Relaxed surfaces of HfTi7 (Im-3m)

Miller indices refer to the conventional cell with roughly a = 6.6 Å. A slab's termination, or an adsorbate's site, needn't be the most stable one. Unless it was free, the lattice is the bulk crystal's, which may come from another functional.

A (110) slab (6 Hf and 42 Ti atoms), relaxed in r2SCAN with the first 16 atoms held:
48
Lattice="6.6414 0 0 0 9.3923 0 0 0 26.7656" pbc="T T F"
Hf 0 0 12.196
Ti 3.321 0 12.196
Ti 4.999 2.323 12.196
Ti 1.678 2.373 12.196
Ti 0 4.696 12.196
Hf 3.321 4.696 12.196
Ti 1.678 7.019 12.196
Ti 4.999 7.069 12.196
Ti 1.643 0 14.519
Ti 0 2.348 14.544
Ti 3.321 2.348 14.544
Ti 4.963 4.696 14.519
Ti 0 7.044 14.544
Ti 3.321 7.044 14.544
Ti 4.963 0 14.569
Ti 1.643 4.696 14.569
Hf 3.578 0 7.202
Hf 0.258 4.696 7.202
Ti 6.52 0 7.754
Ti 1.726 2.218 7.754
Ti 5.046 2.478 7.754
Ti 3.199 4.696 7.754
Ti 5.046 6.915 7.754
Ti 1.726 7.174 7.754
Ti 1.817 0 9.74
Ti 5.138 4.696 9.74
Ti 4.771 0 9.775
Ti 1.451 4.696 9.775
Ti 6.639 2.224 9.914
Ti 3.318 2.472 9.914
Ti 3.318 6.92 9.914
Ti 6.639 7.168 9.914
Ti 1.687 2.347 16.833
Ti 5.008 2.349 16.833
Ti 1.687 7.046 16.833
Ti 5.008 7.043 16.833
Hf 3.294 0 16.981
Ti 6.636 0 16.965
Ti 3.315 4.696 16.965
Hf 6.615 4.696 16.981
Ti 3.335 2.333 19.003
Ti 0.014 2.363 19.003
Ti 0.014 7.029 19.003
Ti 3.335 7.06 19.003
Ti 5.036 0 19.248
Ti 1.716 4.696 19.248
Ti 1.519 0 19.324
Ti 4.84 4.696 19.324

A (100) slab (4 Hf and 28 Ti atoms), relaxed in r2SCAN with the first 16 atoms held:
32
Lattice="6.6414 0 0 0 6.6414 0 0 0 26.6402" pbc="T T F"
Ti 1.678 1.678 10.821
Ti 4.963 4.963 10.821
Ti 4.999 1.643 10.856
Ti 1.643 4.999 10.856
Hf 0 0 12.499
Ti 3.321 0 12.499
Ti 0 3.321 12.499
Ti 3.321 3.321 12.499
Ti 1.643 1.643 14.141
Ti 4.999 4.999 14.141
Ti 4.963 1.678 14.177
Ti 1.678 4.963 14.177
Ti 0 0 15.82
Ti 3.321 0 15.82
Ti 0 3.321 15.82
Hf 3.321 3.321 15.82
Ti 1.591 1.591 7.564
Ti 5.023 1.619 7.596
Ti 1.619 5.023 7.596
Ti 5.051 5.051 7.564
Ti 0 0 9.209
Ti 3.321 0 9.174
Ti 0 3.321 9.174
Hf 3.321 3.321 9.17
Ti 5.032 1.61 17.512
Ti 1.652 1.652 17.497
Ti 1.61 5.032 17.512
Ti 4.989 4.989 17.497
Ti 3.321 0 18.996
Ti 0 3.321 18.996
Ti 3.321 3.321 19.017
Hf 0 0 19.17

A (310) slab (10 Hf and 70 Ti atoms, net moment 1.5 μB), relaxed in r2SCAN with the first 32 atoms held:
80
Lattice="6.6414 0 0 0 21.0019 0 0 0 26.5623" pbc="T T F"
Ti 0 1.05 11.712
Ti 3.321 1.05 11.712
Ti 1.678 6.278 11.7
Ti 4.999 6.323 11.723
Ti 0 11.551 11.712
Ti 3.321 11.551 11.712
Ti 1.678 16.824 11.723
Ti 4.999 16.779 11.7
Ti 4.963 3.162 12.739
Ti 1.643 13.662 12.739
Ti 1.643 3.139 12.784
Hf 0 8.401 12.762
Ti 3.321 8.401 12.762
Ti 4.963 13.64 12.784
Ti 0 18.902 12.762
Hf 3.321 18.902 12.762
Ti 4.999 0.022 13.823
Ti 0 5.25 13.812
Ti 3.321 5.25 13.812
Ti 1.678 10.523 13.823
Ti 4.999 10.478 13.801
Ti 0 15.751 13.812
Ti 3.321 15.751 13.812
Ti 1.678 20.979 13.801
Ti 1.643 7.362 14.839
Ti 4.963 17.863 14.839
Hf 0 2.1 14.862
Ti 3.321 2.1 14.862
Ti 4.963 7.339 14.884
Ti 0 12.601 14.862
Hf 3.321 12.601 14.862
Ti 1.643 17.84 14.884
Ti 4.927 18.706 7.78
Ti 1.668 18.602 7.872
Hf 0.106 20.929 8.523
Ti 4.911 15.649 8.572
Ti 1.723 15.67 8.646
Ti 1.586 5.212 8.818
Ti 5.11 5.265 8.804
Ti 3.271 20.8 8.782
Ti 5.05 2.028 9.617
Ti 1.718 12.522 9.609
Ti 4.931 12.523 9.634
Ti 1.66 2.141 9.657
Ti 3.389 17.736 9.741
Ti 6.56 17.695 9.695
Ti 0.072 7.313 9.818
Ti 3.286 7.26 9.835
Ti 4.91 9.527 10.642
Ti 5.072 19.959 10.635
Hf 3.375 4.164 10.702
Ti 1.722 9.573 10.682
Ti 3.322 14.624 10.658
Hf 6.638 14.631 10.651
Ti 1.583 19.899 10.657
Ti 6.609 4.156 10.756
Ti 6.623 9.435 15.82
Ti 3.317 9.455 15.794
Ti 1.682 14.801 15.84
Ti 5.012 14.825 15.84
Ti 1.697 4.328 15.906
Ti 4.984 4.302 15.9
Ti 3.283 19.926 15.902
Ti 6.612 19.915 15.956
Ti 6.638 6.353 16.835
Ti 4.911 1.042 16.887
Ti 1.682 1.104 16.919
Ti 1.529 11.581 16.929
Ti 4.96 11.613 16.929
Ti 3.325 16.92 16.891
Hf 3.316 6.404 16.977
Hf 6.63 16.889 16.978
Ti 3.317 13.798 17.715
Ti 6.633 13.755 17.682
Ti 3.326 3.188 17.812
Ti 6.614 3.222 17.825
Ti 4.897 19.123 18.001
Ti 1.687 19.265 17.982
Ti 6.608 0.278 18.803
Hf 3.35 0.312 19.012

A (321) slab (12 Hf and 84 Ti atoms), relaxed in r2SCAN with the first 32 atoms held:
96
Lattice="11.5032 0 0 3.8344 14.347 0 0 0 24.8099" pbc="T T F"
Ti 4.803 2.567 11.05
Ti 10.555 2.567 11.05
Ti 1.917 2.562 11.078
Ti 7.669 2.562 11.078
Ti 3.834 9.735 11.078
Ti 6.72 9.708 11.088
Ti 9.586 9.735 11.078
Ti 12.472 9.708 11.088
Ti 0 0 11.966
Ti 2.886 0.022 11.985
Ti 5.752 0 11.966
Ti 8.638 0.022 11.985
Hf 1.917 7.174 11.966
Ti 4.762 7.174 11.966
Hf 7.669 7.174 11.966
Ti 10.514 7.174 11.966
Ti 4.803 11.791 12.825
Ti 10.555 11.791 12.825
Ti 2.886 4.584 12.863
Ti 5.752 4.612 12.853
Ti 8.638 4.584 12.863
Ti 11.503 4.612 12.853
Ti 7.669 11.785 12.853
Ti 13.42 11.785 12.853
Ti 0.928 2.05 13.741
Hf 3.834 2.05 13.741
Ti 6.679 2.05 13.741
Hf 9.586 2.05 13.741
Ti 5.752 9.223 13.741
Ti 11.503 9.223 13.741
Ti 2.886 9.245 13.76
Ti 8.638 9.245 13.76
Ti 6.788 13.343 7.714
Ti 12.54 13.343 7.714
Ti 1.91 5.518 7.847
Ti 7.662 5.518 7.847
Ti 4.837 6.032 7.798
Ti 10.589 6.032 7.798
Ti 3.819 12.764 7.788
Ti 9.571 12.764 7.788
Hf 5.49 3.103 8.302
Hf 11.242 3.103 8.302
Ti 7.465 10.361 8.406
Ti 13.217 10.361 8.406
Ti 2.624 2.906 8.505
Ti 8.375 2.906 8.505
Ti 4.65 10.042 8.474
Ti 10.402 10.042 8.474
Ti 2.93 7.768 9.246
Ti 8.682 7.768 9.246
Ti 0.959 0.551 9.348
Ti 6.71 0.551 9.348
Ti 5.827 7.659 9.545
Ti 11.578 7.659 9.545
Ti 3.898 0.517 9.55
Ti 9.649 0.517 9.55
Ti 3.764 5.087 10.093
Ti 9.515 5.087 10.093
Hf 5.674 12.246 10.08
Ti 8.513 12.159 10.13
Hf 11.426 12.246 10.08
Ti 14.264 12.159 10.13
Ti 6.585 4.979 10.15
Ti 12.336 4.979 10.15
Ti 8.902 13.844 14.637
Ti 14.654 13.844 14.637
Ti 6.879 6.726 14.696
Ti 12.631 6.726 14.696
Ti 4.018 6.84 14.669
Ti 9.769 6.84 14.669
Ti 5.982 14.043 14.683
Ti 11.734 14.043 14.683
Ti 4.41 4.229 15.304
Ti 10.161 4.229 15.304
Ti 6.426 11.395 15.26
Ti 12.178 11.395 15.26
Ti 1.567 4.146 15.35
Ti 7.318 4.146 15.35
Hf 3.585 11.259 15.516
Hf 9.337 11.259 15.516
Ti 5.612 1.772 16.24
Ti 11.364 1.772 16.24
Ti 7.625 8.814 16.248
Ti 13.376 8.814 16.248
Ti 2.786 1.75 16.482
Ti 8.538 1.75 16.482
Ti 4.837 8.67 16.472
Ti 10.589 8.67 16.472
Ti 2.785 6.233 16.938
Ti 8.536 6.233 16.938
Ti 7.602 13.324 16.901
Ti 13.353 13.324 16.901
Ti 4.757 13.667 16.955
Ti 10.509 13.667 16.955
Hf 5.688 5.86 17.087
Hf 11.439 5.86 17.087
